Relaxed structures: Pnma SrH2(100) on Fd-3m Ge(111)

1 cell of SrH2(100) on 2 of Ge(111), with [010] along [10-1]; the film is strained by +4.4% and −4.9% in the plane and +0.7% along its normal. The learned potential PET-MAD placed the film on the substrate, for up to three pairs of terminations. DFT then relaxed up to 6 Å on each side of the interface, with the rest of the substrate held and the rest of the film rigid, and the same atoms of each slab alone.

The interface (28 Ge, 26 H and 12 Sr atoms), relaxed in r2SCAN+rVV10:
66
Lattice="4.0008 0 0 0 6.9296 0 0 0 56" pbc="T T F"
H 2.011 1.156 7.225
H 0.011 4.621 7.225
Ge 2.009 1.157 8.767
Ge 0.009 4.622 8.767
Ge 0.008 2.312 9.546
Ge 2.008 5.776 9.546
Ge 0.007 2.311 11.991
Ge 2.008 5.775 11.991
Ge 0.007 0.001 12.813
Ge 2.007 3.465 12.813
Ge 0 0 15.262
Ge 2 3.465 15.262
Ge 2 1.155 16.079
Ge 0 4.62 16.079
Ge 2 1.155 18.529
Ge 0 4.62 18.529
Ge 0 2.31 19.345
Ge 2 5.775 19.345
Ge 0 2.31 21.795
Ge 2 5.775 21.795
Ge 0 0 22.612
Ge 2 3.465 22.612
Ge 3.997 0.006 25.066
Ge 1.996 3.47 25.061
Ge 1.996 1.159 25.866
Ge 3.996 4.616 25.89
Ge 1.993 1.289 28.3
Ge 3.993 4.516 28.353
Ge 1.992 5.835 28.957
Ge 3.993 2.25 29.409
H 1.992 5.876 30.565
H 1.991 3.524 31.696
Sr 3.991 4.612 31.829
Sr 1.991 1.26 31.924
H 3.991 0.01 32.313
H 3.99 2.638 33.352
H 1.99 5.435 33.517
H 1.989 1.101 34.317
Sr 3.99 6.854 34.856
Sr 1.989 3.357 35.022
H 3.989 4.589 35.561
H 3.992 1.879 36.387
H 1.99 6.283 36.651
H 1.988 3.582 37.445
Sr 3.988 4.79 38.024
Sr 1.986 1.326 38.199
H 3.988 0.117 38.775
H 3.99 2.813 39.569
H 1.99 5.342 39.835
H 1.992 1.111 40.624
Sr 3.992 6.832 41.205
Sr 1.994 3.367 41.38
H 3.993 4.575 41.959
H 3.992 1.879 42.749
H 1.99 6.283 43.013
H 1.989 3.575 43.783
Sr 3.99 4.748 44.416
Sr 1.991 1.333 44.551
H 3.992 0.087 45.073
H 3.99 2.73 45.908
H 1.996 5.301 46.246
H 1.994 1.079 46.953
Sr 3.996 6.886 47.469
Sr 2.002 3.278 47.928
H 4 4.733 48.461
H 3.997 1.962 48.777

The strained slab of Pnma SrH2(100) alone (24 H and 12 Sr atoms), relaxed in r2SCAN+rVV10:
36
Lattice="4.0008 0 0 0 6.9296 0 0 0 32" pbc="T T F"
H 1.994 6.198 6.931
H 1.993 3.418 7.22
Sr 3.994 4.873 7.79
Sr 1.994 1.272 8.246
H 3.994 0.151 8.747
H 3.993 2.844 9.45
H 1.993 5.422 9.777
H 1.992 1.141 10.634
Sr 3.992 6.827 11.169
Sr 1.99 3.407 11.31
H 3.99 4.584 11.907
H 3.992 1.876 12.689
H 1.99 6.28 12.953
H 1.988 3.579 13.747
Sr 3.988 4.787 14.326
Sr 1.986 1.323 14.501
H 3.988 0.114 15.077
H 3.99 2.81 15.871
H 1.99 5.339 16.137
H 1.992 1.108 16.926
Sr 3.992 6.829 17.507
Sr 1.994 3.364 17.682
H 3.993 4.572 18.261
H 3.992 1.876 19.051
H 1.99 6.28 19.315
H 1.989 3.572 20.084
Sr 3.99 4.745 20.718
Sr 1.991 1.33 20.852
H 3.992 0.084 21.375
H 3.99 2.727 22.21
H 1.996 5.298 22.548
H 1.994 1.076 23.254
Sr 3.996 6.883 23.771
Sr 2.002 3.275 24.23
H 4 4.73 24.762
H 3.997 1.959 25.079
